Relaxed surfaces of Ga2TaSbO8 (Pc)

Miller indices refer to the conventional cell with roughly a = 5.5 Å, b = 9.3 Å, c = 5.5 Å, beta = 113.4°. A slab's termination, or an adsorbate's site, needn't be the most stable one. Unless it was free, the lattice is the bulk crystal's, which may come from another functional.

A (010) slab (4 Ga, 16 O, 2 Sb and 2 Ta atoms), relaxed in r2SCAN:
24
Lattice="5.5313 0 0 -2.2017 5.075 0 0 0 23.6773" pbc="T T F"
O 0.218 1.677 7.397
O 1.995 4.145 7.439
Ta 1.467 2.618 8.365
Ga 5.458 0.08 8.459
O 1.697 0.736 9.157
O 3.328 3.259 9.22
O 0.446 3.308 9.816
O 4.382 0.773 9.855
Ga 2.712 0.088 10.658
Sb 4.325 2.542 10.713
O 2.757 1.799 11.605
O -1.073 4.35 11.56
O 0.028 1.812 12.117
O 1.656 4.337 12.072
Sb 5.426 0.005 12.964
Ga 1.611 2.626 13.019
O 3.281 3.311 13.822
O 1.547 0.77 13.861
O 4.429 0.722 14.457
O 0.596 3.273 14.52
Ga 4.357 2.617 15.218
Ta 2.568 0.081 15.312
O 3.096 1.607 16.238
O -0.883 4.215 16.281

A (010) slab with H added as an adsorbate (4 Ga, 1 H, 16 O, 2 Sb and 2 Ta atoms, net moment 0.3 μB), relaxed in r2SCAN with the first 14 atoms held:
25
Lattice="5.5313 0 0 -2.2017 5.075 0 0 0 23.6773" pbc="T T F"
O 0.218 1.677 6.147
O 1.995 4.145 6.189
Ta 1.467 2.618 7.115
Ga 5.458 0.08 7.209
O 1.697 0.736 7.907
O 3.328 3.259 7.97
O 4.382 0.773 8.605
O 0.446 3.308 8.566
Ga 2.712 0.088 9.408
Sb 4.325 2.542 9.463
O -1.073 4.35 10.31
O 2.757 1.799 10.355
O 1.656 4.337 10.822
O 0.028 1.812 10.867
Ga 1.623 2.615 11.702
Sb 3.225 5.073 11.731
O 1.563 0.802 12.7
O 3.252 3.296 12.652
O 0.59 3.293 13.21
O 4.422 0.727 13.363
Ta 2.633 0 13.994
Ga -1.119 2.624 13.987
O -0.74 4.138 15.131
O 3.125 1.609 15.195
H 2.654 2.018 15.925

A (010) slab with H added as an adsorbate (4 Ga, 1 H, 16 O, 2 Sb and 2 Ta atoms, net moment 0.1 μB), relaxed in r2SCAN with the first 14 atoms held:
25
Lattice="5.5313 0 0 -2.2017 5.075 0 0 0 23.6773" pbc="T T F"
O 0.218 1.677 6.147
O 1.995 4.145 6.189
Ta 1.467 2.618 7.115
Ga 5.458 0.08 7.209
O 1.697 0.736 7.907
O 3.328 3.259 7.97
O 4.382 0.773 8.605
O 0.446 3.308 8.566
Ga 2.712 0.088 9.408
Sb 4.325 2.542 9.463
O -1.073 4.35 10.31
O 2.757 1.799 10.355
O 1.656 4.337 10.822
O 0.028 1.812 10.867
Ga 1.618 2.605 11.656
Sb 3.228 5.056 11.78
O 3.297 3.208 12.62
O 1.697 0.76 12.678
O 0.701 3.217 13.34
O 4.436 0.71 13.792
H 1.271 2.799 14.022
Ga 4.182 2.635 14.148
Ta 2.546 0.253 14.246
O 2.561 1.902 15.079
O -0.767 4.091 15.145

A (010) slab (4 Ga, 16 O, 2 Sb and 2 Ta atoms), relaxed in HSE06+D4 with the first 14 atoms held:
24
Lattice="5.5313 0 0 -2.2017 5.075 0 0 0 23.6773" pbc="T T F"
O 0.218 1.677 6.147
O 1.995 4.145 6.189
Ta 1.467 2.618 7.115
Ga 5.458 0.08 7.209
O 1.697 0.736 7.907
O 3.328 3.259 7.97
O 4.382 0.773 8.605
O 0.446 3.308 8.566
Ga 2.712 0.088 9.408
Sb 4.325 2.542 9.463
O -1.073 4.35 10.31
O 2.757 1.799 10.355
O 1.656 4.337 10.822
O 0.028 1.812 10.867
Sb 5.426 0.005 11.695
Ga 1.611 2.628 11.753
O 3.281 3.318 12.545
O 1.54 0.762 12.587
O 4.426 0.719 13.173
O 0.597 3.271 13.243
Ga 4.355 2.613 13.925
Ta 2.57 0.076 14.025
O 3.094 1.603 14.941
O -0.874 4.209 14.986

A (010) slab with H added as an adsorbate (4 Ga, 1 H, 16 O, 2 Sb and 2 Ta atoms), relaxed in HSE06+D4 with the first 14 atoms held:
25
Lattice="5.5313 0 0 -2.2017 5.075 0 0 0 23.6773" pbc="T T F"
O 0.218 1.677 6.147
O 1.995 4.145 6.189
Ta 1.467 2.618 7.115
Ga 5.458 0.08 7.209
O 1.697 0.736 7.907
O 3.328 3.259 7.97
O 4.382 0.773 8.605
O 0.446 3.308 8.566
Ga 2.712 0.088 9.408
Sb 4.325 2.542 9.463
O -1.073 4.35 10.31
O 2.757 1.799 10.355
O 1.656 4.337 10.822
O 0.028 1.812 10.867
Sb 5.423 0.003 11.703
Ga 1.632 2.616 11.696
O 1.531 0.777 12.643
O 3.269 3.322 12.607
O 0.612 3.289 13.187
O 4.398 0.73 13.263
Ta 2.637 0 13.936
Ga -1.092 2.625 13.944
O 3.13 1.583 15.118
O -0.733 4.15 15.075
H 2.718 1.974 15.887
